Relaxed point defects in Co2Ni13 (P-1)

Each is one defect in a periodic cell, named by the atoms that it adds and removes. Nearby atoms may have rearranged, and its site needn't be the most stable one. Unless it was free, the lattice is the bulk crystal's, which may come from another functional.

One Co vacancy (Co11Ni78, net moment 77.3 μB), relaxed in r2SCAN:
89
Lattice="-0.6943 -8.0121 6.1399 -8.5384 6.0268 0.0269 -7.7852 -4.0386 -6.1528" pbc="T T T"
Ni -7.782 -4.038 -6.12
Ni -9.902 -4.043 -4.908
Ni -11.338 -2.035 -4.903
Ni -12.771 -0.02 -4.912
Ni -14.202 1.985 -4.89
Co -12.059 -4.038 -3.664
Ni -13.471 -2.015 -3.676
Ni -9.193 -2.046 -3.688
Ni -14.917 0.014 -3.672
Ni -10.633 -0.023 -3.679
Co -12.071 1.975 -3.653
Co -8.479 -5.981 -2.502
Ni -9.905 -4.026 -2.466
Ni -5.681 -4.026 -2.469
Ni -7.093 -2.029 -2.466
Co -12.772 0.01 -2.463
Co -8.507 0.005 -2.471
Ni -14.19 -4.021 -2.446
Ni -15.62 -2.003 -2.437
Ni -11.348 -2.015 -2.447
Ni -9.942 2 -2.445
Ni -11.371 4.013 -2.433
Ni -7.801 -4.021 -1.254
Ni -9.202 -8.024 -1.243
Ni -10.631 -6.027 -1.233
Ni -6.367 -6.015 -1.242
Ni -16.32 -4.017 -1.199
Ni -12.052 -4.015 -1.219
Ni -13.48 -2.001 -1.22
Ni -9.211 -2.013 -1.244
Ni -4.965 -2.007 -1.238
Ni -10.645 0.006 -1.212
Ni -6.387 -0.007 -1.223
Ni -12.087 2.009 -1.205
Ni -7.82 2.007 -1.207
Ni -9.241 4.025 -1.207
Ni -9.904 -10.059 0.015
Ni -11.326 -8.033 -0.005
Ni -7.066 -8.036 -0.006
Ni -12.763 -6.025 0.009
Ni -8.497 -6.031 -0.009
Ni -14.186 -4.022 0.019
Ni -9.925 -4.021 0.002
Ni -5.676 -4.022 -0.002
Ni -11.343 -2.002 0.011
Ni -7.09 -2.01 -0.004
Ni -2.825 -2.001 -0.003
Ni -12.775 0.002 0.022
Ni -8.519 0.001 0.013
Ni -4.251 0 0.011
Ni -9.954 2.014 0.028
Ni -5.695 1.999 0.015
Ni -7.115 4.03 0.027
Ni -7.778 -10.07 1.243
Ni -9.195 -8.041 1.219
Ni -4.936 -8.035 1.215
Ni -10.626 -6.025 1.232
Ni -6.368 -6.028 1.227
Ni -7.798 -4.023 1.229
Ni -3.54 -4.018 1.236
Ni -9.218 -2.004 1.234
Ni -4.966 -2.006 1.222
Ni -0.698 -1.987 1.234
Ni -6.394 -0.001 1.244
Ni -12.053 -4.02 1.25
Ni -10.647 0.005 1.253
Ni -7.819 2.013 1.259
Ni -5.655 -10.05 2.449
Ni -7.071 -8.033 2.456
Co -8.507 -6.035 2.474
Co -4.25 -6.029 2.477
Ni -9.921 -4.009 2.468
Ni -5.667 -4.012 2.461
Ni -1.41 -4.002 2.462
Ni -11.348 -1.997 2.477
Ni -7.098 -1.998 2.469
Ni -2.834 -1.983 2.454
Co -8.532 0 2.497
Co -4.942 -8.007 3.666
Ni -6.38 -6.014 3.689
Ni -2.121 -6.007 3.69
Ni -7.809 -4.002 3.694
Ni -3.554 -3.996 3.69
Co -9.222 -1.977 3.708
Co -4.966 -1.979 3.675
Ni -2.819 -8.01 4.914
Ni -4.254 -6.006 4.929
Ni -5.68 -3.992 4.919
Ni -7.105 -1.983 4.934
